Relaxed structures from a DFT study of atomic N adsorbed on Ge(100)-(2×1), with one OH and one H on each dimer, and every OH on the same side of the row

They can include metastable forms and reference structures, such as a clean host or a free molecule. Learned potentials proposed many of the starting structures, and made any amorphous part.

A slab (Ge56H24NO4, net moment 1 μB), relaxed in r2SCAN+rVV10 with the first 32 atoms held:
85
Lattice="11.3135 0 0 0 11.3135 0 0 0 28" pbc="T T F"
H 3.679 0.85 5.012
H 9.329 0.845 5
H 4.81 1.982 5.005
H 10.466 1.981 5.005
H 0.845 3.673 5
H 6.507 3.678 5.011
H 1.98 4.81 5.005
H 7.639 4.811 5.005
H 3.673 6.502 5
H 9.335 6.507 5.012
H 4.809 7.638 5.005
H 10.467 7.639 5.005
H 0.85 9.335 5.012
H 6.502 9.33 5
H 1.982 10.467 5.005
H 7.637 10.466 5.005
Ge 2.828 0 5.94
Ge 8.485 0 5.94
Ge 0 2.828 5.94
Ge 5.657 2.828 5.94
Ge 2.828 5.657 5.94
Ge 8.485 5.657 5.94
Ge 0 8.485 5.94
Ge 5.657 8.485 5.94
Ge 1.414 1.414 7.354
Ge 7.071 1.414 7.354
Ge 4.243 4.243 7.354
Ge 9.899 4.243 7.354
Ge 1.414 7.071 7.354
Ge 7.071 7.071 7.354
Ge 4.243 9.899 7.354
Ge 9.899 9.899 7.354
Ge 5.637 5.668 8.745
Ge 11.31 0.013 8.778
Ge 2.814 2.842 8.767
Ge 8.504 2.801 8.758
Ge 0.028 5.634 8.756
Ge 2.839 8.473 8.758
Ge 8.451 8.519 8.757
Ge 5.672 11.303 8.762
Ge 4.264 1.43 10.12
Ge 7.073 4.243 10.082
Ge 9.908 7.092 10.059
Ge 1.457 9.92 10.141
Ge 4.215 7.038 10.207
Ge 9.889 1.404 10.252
Ge 1.411 4.227 10.25
Ge 7.045 9.903 10.255
Ge 8.526 5.647 11.409
Ge 2.918 0 11.54
Ge 5.653 2.868 11.492
Ge 11.299 8.501 11.452
Ge 5.624 8.427 11.645
Ge 8.455 0.011 11.719
Ge 0 2.811 11.707
Ge 2.805 5.661 11.703
Ge 7.153 6.986 12.908
Ge 1.491 1.323 13.016
Ge 7.053 1.582 13.028
Ge 4.295 4.215 13.042
Ge 9.856 4.34 12.985
Ge 1.267 7.109 12.987
Ge 9.945 9.838 13.008
Ge 4.103 9.752 13.059
Ge 6.232 5.169 14.226
Ge 8.978 7.945 14.213
Ge 3.299 2.369 14.301
Ge 8.029 3.419 14.254
Ge 10.761 6.172 14.274
Ge 2.2 8.902 14.29
Ge 0.525 10.765 14.257
N 5.101 10.458 14.463
H 5.984 9.963 14.576
Ge 5.356 0.953 14.698
H 8.389 3.04 15.698
H 11.144 5.806 15.714
H 2.611 8.541 15.722
O 8.428 8.498 15.836
O 0.165 0.095 15.9
O 2.732 3.053 15.866
O 5.951 5.885 15.859
H 7.807 7.861 16.214
H 2.116 2.45 16.299
H 5.405 5.319 16.416
H 10.923 10.806 16.407
